Relaxed surfaces of MgTi2Ir3 (P-3m1)

Miller indices refer to the conventional cell with roughly a = 4.4 Å, c = 5.3 Å. A slab's termination, or an adsorbate's site, needn't be the most stable one. Unless it was free, the lattice is the bulk crystal's, which may come from another functional.

A (0001) slab (12 Ir, 4 Mg and 8 Ti atoms), relaxed in r2SCAN with the first 8 atoms held:
24
Lattice="4.4169 0 0 0 7.4752 0 0 0 24.4852" pbc="T T F"
Ti 0 2.623 10.991
Ti 2.208 6.361 10.991
Ir 2.208 1.401 11.761
Ir 0 5.138 11.761
Mg 0 0.194 12.725
Mg 2.208 3.931 12.725
Ir 0 2.725 13.689
Ir 2.208 6.462 13.689
Mg 0 0.141 7.308
Mg 2.208 3.879 7.308
Ir 0 2.631 8.517
Ir 2.208 6.368 8.517
Ti 2.208 1.389 8.982
Ti 0 5.126 8.982
Ir 0 0.132 10.11
Ir 2.208 3.87 10.11
Ti 2.208 1.471 14.463
Ti 0 5.209 14.463
Ir 0 0.257 15.434
Ir 2.208 3.995 15.434
Ti 0 2.736 16.345
Ti 2.208 6.474 16.345
Ir 2.208 1.546 16.817
Ir 0 5.284 16.817

A (10-10) slab (18 Ir, 6 Mg and 12 Ti atoms, net moment 1.8 μB), relaxed in r2SCAN with the first 12 atoms held:
36
Lattice="6.806 0 0 -1.4805 6.8576 0 0 0 24.8389" pbc="T T F"
Mg 1.229 1.697 11.152
Ir 5.964 3.411 11.152
Mg 3.892 5.126 11.152
Ir 1.821 6.84 11.152
Ir 5.929 0.595 12.422
Ti 3.863 2.3 12.419
Ir 1.786 4.023 12.422
Ti -0.28 5.728 12.419
Ir 1.902 1.067 13.685
Ti -0.175 2.791 13.687
Ir 4.565 4.496 13.685
Ti 2.488 6.22 13.687
Mg 2.589 3.4 7.218
Mg 5.252 6.829 7.218
Ir 4.68 1.728 7.673
Ir 0.537 5.157 7.673
Ti 2.596 0.589 8.537
Ti 5.259 4.018 8.537
Ir 0.609 2.228 8.683
Ir 3.271 5.656 8.683
Ti 5.389 1.067 9.841
Ti 1.245 4.496 9.841
Ir 3.289 2.816 9.947
Ir -0.854 6.245 9.947
Ir 4.55 1.685 14.894
Mg 2.472 3.415 14.942
Ir 0.407 5.113 14.894
Mg 5.135 6.844 14.942
Ir 0.312 2.385 16.215
Ir 2.975 5.814 16.215
Ti 2.439 0.581 16.305
Ti 5.101 4.01 16.305
Ir 3.258 2.685 17.277
Ir -0.885 6.114 17.277
Ti 5.231 1.132 17.41
Ti 1.087 4.561 17.41

A (01-12) slab (30 Ir, 10 Mg and 20 Ti atoms), relaxed in r2SCAN:
60
Lattice="8.6826 0 0 0.0142 9.3935 0 0 0 23.5109" pbc="T T F"
Mg 4.194 9.355 7.005
Mg 8.536 9.355 7.005
Ti 4.189 6.213 7.306
Ti 8.531 6.213 7.306
Ti 4.185 3.118 7.438
Ti 8.526 3.118 7.438
Ir 2.012 1.621 7.522
Ir 6.354 1.621 7.522
Ir 2.017 4.697 7.548
Ir 6.358 4.697 7.548
Ir 2.021 7.663 7.566
Ir 6.362 7.663 7.566
Ti 2.009 0.022 9.407
Ti 6.35 0.022 9.407
Ir 4.182 1.493 9.629
Ir 8.523 1.493 9.629
Mg 2.014 3.117 9.622
Mg 6.355 3.117 9.622
Ir 4.187 4.728 9.553
Ir 8.528 4.728 9.553
Ti 2.018 6.215 9.587
Ti 6.359 6.215 9.587
Ir 4.191 7.837 9.573
Ir 8.533 7.837 9.573
Ti 4.184 3.135 11.747
Ti 8.526 3.135 11.747
Ir 2.02 7.864 11.684
Ir 6.362 7.864 11.684
Ir 2.011 1.541 11.755
Ir 6.352 1.541 11.755
Ir 2.016 4.611 11.827
Ir 6.357 4.611 11.827
Mg 4.189 6.238 11.755
Mg 8.53 6.238 11.755
Ti 4.193 9.34 11.764
Ti 8.534 9.34 11.764
Ir 4.181 1.588 13.882
Ir 8.523 1.588 13.882
Ir 4.186 4.638 13.938
Ir 8.527 4.638 13.938
Ti 2.018 6.26 13.924
Ti 6.359 6.26 13.924
Mg 2.022 9.358 13.889
Mg 6.364 9.358 13.889
Ir 4.191 7.747 13.958
Ir 8.532 7.747 13.958
Ti 2.013 3.059 14.104
Ti 6.354 3.059 14.104
Ir 2.015 4.812 15.945
Ir 6.357 4.812 15.945
Ir 2.01 1.461 15.989
Ir 6.351 1.461 15.989
Ir 2.019 7.778 15.963
Ir 6.361 7.778 15.963
Ti 4.192 9.357 16.072
Ti 8.534 9.357 16.072
Ti 4.188 6.263 16.205
Ti 8.529 6.263 16.205
Mg 4.183 3.12 16.506
Mg 8.524 3.12 16.506
